Relaxed structures from a DFT study of the fcc Ir(111) / 4 atomic planes of rock-salt TiN(001) / fcc Ir(111) junction

They can include metastable forms and reference structures, such as a clean host or a free molecule. Learned potentials proposed many of the starting structures, and made any amorphous part.

The stack (Ir160N44Ti44), relaxed in r2SCAN under constraints:
248
Lattice="9.6897 0 0 2.9572 10.4357 0 0 0 43" pbc="T T F"
Ir 4.089 0.236 6.5
Ir 6.696 0.888 6.5
Ir 9.303 1.54 6.5
Ir 2.221 2.192 6.5
Ir 4.828 2.844 6.5
Ir 7.435 3.497 6.5
Ir 10.043 4.149 6.5
Ir 2.96 4.801 6.5
Ir 5.568 5.453 6.5
Ir 8.175 6.106 6.5
Ir 10.782 6.758 6.5
Ir 3.7 7.41 6.5
Ir 6.307 8.062 6.5
Ir 8.914 8.715 6.5
Ir 11.521 9.367 6.5
Ir 4.439 10.019 6.5
Ir 8.19 0.449 8.727
Ir 1.107 1.102 8.727
Ir 3.715 1.754 8.727
Ir 6.322 2.406 8.727
Ir 8.929 3.058 8.727
Ir 1.847 3.71 8.727
Ir 4.454 4.363 8.727
Ir 7.061 5.015 8.727
Ir 9.669 5.667 8.727
Ir 2.586 6.319 8.727
Ir 5.193 6.972 8.727
Ir 7.801 7.624 8.727
Ir 10.408 8.276 8.727
Ir 3.325 8.928 8.727
Ir 5.933 9.581 8.727
Ir 8.54 10.233 8.727
Ir 9.678 0.001 10.944
Ir 2.595 0.65 10.929
Ir 5.208 1.295 10.924
Ir 7.816 1.947 10.926
Ir 10.423 2.611 10.926
Ir 3.34 3.274 10.916
Ir 5.951 3.933 10.905
Ir 8.561 4.589 10.9
Ir 11.165 5.246 10.91
Ir 4.081 5.895 10.93
Ir 6.688 6.544 10.939
Ir 9.3 7.192 10.968
Ir 11.906 7.838 10.98
Ir 4.816 8.491 10.971
Ir 7.424 9.142 10.958
Ir 10.034 9.789 10.955
Ir 2.23 2.174 13.118
Ir 4.847 2.833 13.075
Ir 7.453 3.487 13.07
Ir 10.051 4.147 13.087
Ir 2.958 4.798 13.102
Ir 5.566 5.443 13.124
Ir 4.081 0.231 13.156
Ir 6.694 0.859 13.197
Ir 9.314 1.514 13.173
Ir 8.194 6.069 13.171
Ir 6.319 8.043 13.177
Ir 8.926 8.713 13.197
Ir 11.52 9.369 13.213
Ir 4.42 10.024 13.19
Ir 10.8 6.717 13.254
Ir 3.719 7.377 13.271
Ir 8.93 3.078 15.25
Ir 3.732 1.781 15.317
Ir 6.322 2.437 15.273
Ir 1.856 3.719 15.251
Ir 4.46 4.359 15.273
Ir 7.06 4.995 15.332
Ir 7.792 7.63 15.368
Ir 10.393 8.296 15.394
Ir 3.336 8.987 15.397
Ir 5.948 9.626 15.366
Ir 1.12 1.17 15.634
Ir 9.665 5.626 15.615
Ir 5.233 6.99 15.593
Ir 8.502 10.249 15.625
Ir 8.17 0.465 15.68
Ir 2.614 6.334 15.654
Ti 2.925 0.928 17.675
N 1.073 1.889 17.731
Ti 5.746 1.953 17.708
Ti 8.638 2.919 17.727
Ti 2.147 3.912 17.716
Ti 5.038 4.868 17.695
N 9.719 4.914 17.738
Ti 7.864 5.883 17.678
Ti 10.7 6.832 17.744
Ti 6.868 8.61 17.671
N 4.946 0.045 17.806
N 7.848 0.989 17.786
N 2.949 5.812 17.793
N 5.851 6.758 17.819
Ti 3.892 7.716 17.751
Ti 9.85 9.507 17.767
Ti 3.046 10.409 17.768
N 3.946 2.933 17.918
N 6.847 3.885 17.915
N 8.82 7.7 18.04
N 4.929 9.539 18.025
N 11.711 8.617 18.075
N 8.8 2.933 19.819
N 1.992 3.879 19.829
N 0.048 0.086 19.948
Ti 4.907 0.059 19.931
N 2.969 1.02 19.903
Ti 7.793 1.017 19.904
Ti 1.028 1.972 19.852
N 5.876 1.964 19.862
Ti 3.939 2.918 19.9
Ti 6.845 3.91 19.907
N 4.912 4.846 19.899
Ti 9.776 4.84 19.856
Ti 2.984 5.784 19.919
N 7.821 5.789 19.918
N 3.958 7.663 19.929
N 6.876 8.62 19.916
N 10.74 6.716 19.965
Ti 5.868 6.75 19.952
Ti 8.771 7.688 20.002
Ti 11.726 8.611 20.035
Ti 4.979 9.551 19.976
N 9.783 9.58 19.97
Ti 8.772 2.938 21.937
N 7.807 1.029 22.026
Ti 2.947 1.056 22.041
N 1.029 1.971 22.002
Ti 5.831 1.998 21.998
Ti 2.037 3.862 21.97
N 6.855 3.887 22.043
Ti 4.94 4.802 22.026
N 9.762 4.835 22.008
Ti 0.066 0.103 22.068
N 4.885 0.097 22.068
N 3.938 2.931 22.059
N 2.99 5.764 22.06
Ti 7.834 5.769 22.054
N 5.899 6.709 22.077
Ti 10.734 6.71 22.118
Ti 3.956 7.65 22.07
N 8.822 7.674 22.141
Ti 6.862 8.642 22.075
N 4.935 9.591 22.113
Ti 9.79 9.578 22.119
N 11.704 8.62 22.156
N 8.793 2.928 23.898
N 1.991 3.845 23.933
N 5.882 2.006 23.95
N 3.97 7.667 24.061
N 6.875 8.62 24.055
N 9.704 0.123 24.187
N 2.916 1.071 24.157
Ti 7.771 1.141 24.227
Ti 0.961 2.039 24.23
Ti 6.919 3.83 24.201
Ti 9.806 4.717 24.208
N 4.969 4.794 24.17
N 7.869 5.735 24.182
N 10.785 6.634 24.232
Ti 8.663 7.653 24.249
N 9.744 9.658 24.245
Ti 4.934 0.184 24.3
Ti 3.924 2.926 24.301
Ti 2.951 5.666 24.297
Ti 5.773 6.694 24.259
Ti 11.857 8.651 24.254
Ti 5.063 9.611 24.282
Ir 9.372 0.651 26.318
Ir 8.197 5.217 26.297
Ir 10.837 5.92 26.33
Ir 2.301 1.308 26.375
Ir 5.571 4.566 26.357
Ir 9.69 10.377 26.368
Ir 4.862 1.948 26.606
Ir 7.463 2.613 26.579
Ir 10.095 3.304 26.578
Ir 3.017 3.945 26.608
Ir 7.083 9.75 26.645
Ir 3.756 6.536 26.655
Ir 6.345 7.191 26.695
Ir 8.954 7.831 26.722
Ir 11.57 8.472 26.725
Ir 4.483 9.113 26.706
Ir 7.868 1.037 28.721
Ir 0.789 1.696 28.703
Ir 5.262 0.389 28.804
Ir 3.388 2.361 28.796
Ir 5.994 3.033 28.775
Ir 8.588 3.689 28.76
Ir 1.489 4.343 28.783
Ir 4.106 4.987 28.817
Ir 6.719 5.615 28.776
Ir 9.339 6.269 28.799
Ir 2.256 6.928 28.855
Ir 4.872 7.588 28.899
Ir 7.478 8.242 28.902
Ir 10.076 8.901 28.887
Ir 2.983 9.553 28.873
Ir 5.591 10.198 28.852
Ir 1.148 0.214 31.044
Ir 3.757 0.862 31.035
Ir 6.369 1.511 31.006
Ir 8.975 2.158 30.993
Ir 1.885 2.81 31.001
Ir 4.492 3.461 31.014
Ir 7.102 4.109 31.017
Ir 9.704 4.756 31.028
Ir 2.621 5.405 31.044
Ir 5.233 6.051 31.049
Ir 7.842 6.701 31.046
Ir 10.448 7.365 31.046
Ir 3.365 8.028 31.058
Ir 5.977 8.687 31.068
Ir 8.586 9.344 31.072
Ir 11.19 10.001 31.063
Ir 9.344 0.638 33.245
Ir 2.262 1.29 33.245
Ir 4.869 1.942 33.245
Ir 7.476 2.595 33.245
Ir 10.083 3.247 33.245
Ir 3.001 3.899 33.245
Ir 5.608 4.551 33.245
Ir 8.215 5.204 33.245
Ir 10.823 5.856 33.245
Ir 3.74 6.508 33.245
Ir 6.348 7.16 33.245
Ir 8.955 7.812 33.245
Ir 11.562 8.465 33.245
Ir 4.48 9.117 33.245
Ir 7.087 9.769 33.245
Ir 9.694 10.421 33.245
Ir 5.243 0.424 35.472
Ir 7.85 1.076 35.472
Ir 0.768 1.729 35.472
Ir 3.375 2.381 35.472
Ir 5.982 3.033 35.472
Ir 8.59 3.685 35.472
Ir 1.507 4.338 35.472
Ir 4.114 4.99 35.472
Ir 6.722 5.642 35.472
Ir 9.329 6.294 35.472
Ir 2.247 6.946 35.472
Ir 4.854 7.599 35.472
Ir 7.461 8.251 35.472
Ir 10.068 8.903 35.472
Ir 2.986 9.555 35.472
Ir 5.593 10.208 35.472

One of the parted halves (Ir75N44Ti44), relaxed in r2SCAN with the first 32 atoms held:
163
Lattice="9.6897 0 0 2.9572 10.4357 0 0 0 43" pbc="T T F"
Ir 5.371 0.565 6.5
Ir 7.978 1.217 6.5
Ir 0.896 1.869 6.5
Ir 3.503 2.521 6.5
Ir 6.11 3.174 6.5
Ir 8.717 3.826 6.5
Ir 1.635 4.478 6.5
Ir 4.242 5.13 6.5
Ir 6.849 5.783 6.5
Ir 9.457 6.435 6.5
Ir 2.374 7.087 6.5
Ir 4.982 7.739 6.5
Ir 7.589 8.392 6.5
Ir 10.196 9.044 6.5
Ir 3.114 9.696 6.5
Ir 5.721 10.348 6.5
Ir 6.865 0.126 8.727
Ir 9.472 0.779 8.727
Ir 2.389 1.431 8.727
Ir 4.997 2.083 8.727
Ir 7.604 2.735 8.727
Ir 10.211 3.388 8.727
Ir 3.129 4.04 8.727
Ir 5.736 4.692 8.727
Ir 8.343 5.344 8.727
Ir 10.95 5.996 8.727
Ir 3.868 6.649 8.727
Ir 6.475 7.301 8.727
Ir 9.082 7.953 8.727
Ir 11.69 8.605 8.727
Ir 4.607 9.258 8.727
Ir 7.215 9.91 8.727
Ir 1.282 0.344 10.942
Ir 4.62 3.593 10.943
Ir 9.842 4.9 10.941
Ir 2.766 5.555 10.913
Ir 5.377 6.21 10.9
Ir 7.976 6.875 10.905
Ir 10.564 7.535 10.915
Ir 3.478 8.18 10.923
Ir 6.092 8.818 10.921
Ir 8.707 9.475 10.931
Ir 11.32 10.128 10.942
Ir 3.886 0.993 10.958
Ir 6.493 1.644 10.969
Ir 9.094 2.297 10.964
Ir 2.008 2.949 10.954
Ir 7.232 4.246 10.955
Ir 4.267 5.136 13.098
Ir 6.859 5.776 13.066
Ir 9.461 6.417 13.06
Ir 2.369 7.069 13.056
Ir 4.958 7.703 13.094
Ir 5.363 0.522 13.189
Ir 7.987 1.186 13.215
Ir 0.928 1.859 13.202
Ir 3.531 2.528 13.195
Ir 6.129 3.136 13.239
Ir 8.746 3.783 13.217
Ir 1.673 4.466 13.193
Ir 7.572 8.354 13.176
Ir 10.194 9.025 13.195
Ir 3.13 9.692 13.203
Ir 5.732 10.307 13.163
Ir 1.6 0.465 15.395
Ir 4.733 1.821 15.394
Ir 7.548 2.702 15.402
Ir 10.297 3.524 15.396
Ir 3.392 4.355 15.382
Ir 5.912 8.261 15.393
Ir 8.686 9.112 15.4
Ir 11.423 9.958 15.4
Ir 6.621 5.382 15.476
Ir 9.503 6.291 15.509
Ir 2.673 7.186 15.482
Ti 6.571 0.626 17.236
Ti 9.457 1.559 17.244
Ti 2.676 2.494 17.229
Ti 4.655 6.315 17.203
Ti 3.695 9.125 17.227
Ti 6.621 10.128 17.216
Ti 5.616 3.505 17.253
Ti 8.512 4.449 17.279
Ti 1.726 5.376 17.266
Ti 7.591 7.249 17.265
Ti 10.49 8.177 17.272
N 1.715 0.61 17.397
N 4.629 1.577 17.394
N 7.542 2.526 17.416
N 10.436 3.461 17.418
N 3.665 4.425 17.402
N 5.645 8.206 17.407
N 8.562 9.163 17.421
N 11.452 10.096 17.415
N 6.584 5.375 17.512
N 2.734 7.254 17.52
N 9.503 6.311 17.551
Ti 1.723 0.61 19.444
N 6.564 0.624 19.387
Ti 4.625 1.577 19.444
N 9.474 1.566 19.389
N 2.696 2.516 19.381
N 5.606 3.468 19.402
N 8.521 4.41 19.43
N 1.746 5.355 19.428
N 4.656 6.314 19.407
N 7.565 7.272 19.425
N 10.479 8.217 19.428
N 3.703 9.161 19.399
N 6.61 10.111 19.379
Ti 7.534 2.521 19.466
Ti 10.452 3.458 19.473
Ti 3.672 4.416 19.463
Ti 6.58 5.378 19.493
Ti 9.502 6.315 19.517
Ti 2.731 7.256 19.492
Ti 5.635 8.213 19.457
Ti 8.544 9.167 19.469
Ti 11.462 10.103 19.463
N 1.72 0.621 21.534
Ti 6.565 0.623 21.538
N 4.63 1.57 21.535
Ti 9.475 1.569 21.538
Ti 2.694 2.515 21.537
N 7.542 2.518 21.547
Ti 5.607 3.466 21.55
N 3.677 4.415 21.549
N 5.632 8.213 21.548
N 8.544 9.162 21.55
Ti 6.613 10.112 21.538
N 11.456 10.109 21.546
N 10.455 3.466 21.551
Ti 8.522 4.412 21.566
Ti 1.747 5.362 21.567
N 6.586 5.364 21.573
Ti 4.654 6.315 21.562
N 9.499 6.314 21.588
N 2.723 7.263 21.574
Ti 7.562 7.266 21.566
Ti 10.478 8.214 21.567
Ti 3.703 9.16 21.552
Ti 1.722 0.62 23.519
Ti 4.63 1.57 23.519
Ti 7.54 2.517 23.528
Ti 10.454 3.462 23.532
Ti 3.674 4.412 23.532
Ti 6.584 5.364 23.547
Ti 2.726 7.265 23.549
Ti 5.635 8.215 23.532
Ti 8.543 9.165 23.532
Ti 11.457 10.111 23.529
Ti 9.5 6.313 23.557
N 6.563 0.624 23.686
N 9.477 1.567 23.686
N 2.699 2.515 23.685
N 5.606 3.465 23.695
N 8.52 4.412 23.709
N 1.744 5.361 23.71
N 4.655 6.314 23.703
N 7.565 7.267 23.709
N 10.479 8.216 23.709
N 3.702 9.163 23.696
N 6.61 10.112 23.685

One of the parted halves (Ir80), relaxed in r2SCAN with the first 32 atoms held:
80
Lattice="9.6897 0 0 2.9572 10.4357 0 0 0 43" pbc="T T F"
Ir 2.805 0.555 32.258
Ir 5.412 1.208 32.258
Ir 8.02 1.86 32.258
Ir 0.937 2.512 32.258
Ir 3.544 3.164 32.258
Ir 6.152 3.816 32.258
Ir 8.759 4.469 32.258
Ir 1.676 5.121 32.258
Ir 4.284 5.773 32.258
Ir 6.891 6.425 32.258
Ir 9.498 7.078 32.258
Ir 2.416 7.73 32.258
Ir 5.023 8.382 32.258
Ir 7.63 9.034 32.258
Ir 10.238 9.686 32.258
Ir 3.155 10.339 32.258
Ir 4.299 0.117 34.486
Ir 6.906 0.769 34.486
Ir 9.513 1.421 34.486
Ir 2.431 2.074 34.486
Ir 5.038 2.726 34.486
Ir 7.645 3.378 34.486
Ir 10.253 4.03 34.486
Ir 3.17 4.682 34.486
Ir 5.777 5.335 34.486
Ir 8.385 5.987 34.486
Ir 10.992 6.639 34.486
Ir 3.91 7.291 34.486
Ir 6.517 7.944 34.486
Ir 9.124 8.596 34.486
Ir 11.731 9.248 34.486
Ir 4.649 9.9 34.486
Ir 2.801 0.564 25.638
Ir 5.408 1.216 25.638
Ir 8.015 1.869 25.638
Ir 0.933 2.521 25.638
Ir 3.54 3.173 25.638
Ir 6.147 3.825 25.638
Ir 8.754 4.478 25.638
Ir 1.672 5.13 25.638
Ir 4.279 5.782 25.638
Ir 6.886 6.434 25.638
Ir 9.494 7.086 25.638
Ir 2.411 7.739 25.638
Ir 5.019 8.391 25.638
Ir 7.626 9.043 25.638
Ir 10.233 9.695 25.638
Ir 3.151 10.348 25.638
Ir 4.295 0.126 27.819
Ir 6.903 0.778 27.819
Ir 9.51 1.43 27.819
Ir 2.427 2.082 27.819
Ir 5.035 2.735 27.819
Ir 7.642 3.387 27.819
Ir 10.249 4.039 27.819
Ir 3.166 4.691 27.819
Ir 5.774 5.344 27.819
Ir 8.381 5.996 27.819
Ir 10.988 6.648 27.819
Ir 3.906 7.3 27.819
Ir 6.513 7.952 27.819
Ir 9.12 8.605 27.819
Ir 11.728 9.257 27.818
Ir 4.645 9.909 27.819
Ir 8.395 0.341 30.043
Ir 1.312 0.993 30.043
Ir 3.92 1.645 30.043
Ir 6.527 2.297 30.043
Ir 9.134 2.95 30.043
Ir 2.052 3.602 30.043
Ir 4.659 4.254 30.043
Ir 7.266 4.906 30.043
Ir 9.873 5.559 30.043
Ir 2.791 6.211 30.043
Ir 5.398 6.863 30.043
Ir 8.005 7.515 30.043
Ir 10.613 8.167 30.043
Ir 3.53 8.82 30.043
Ir 6.138 9.472 30.043
Ir 8.745 10.124 30.043
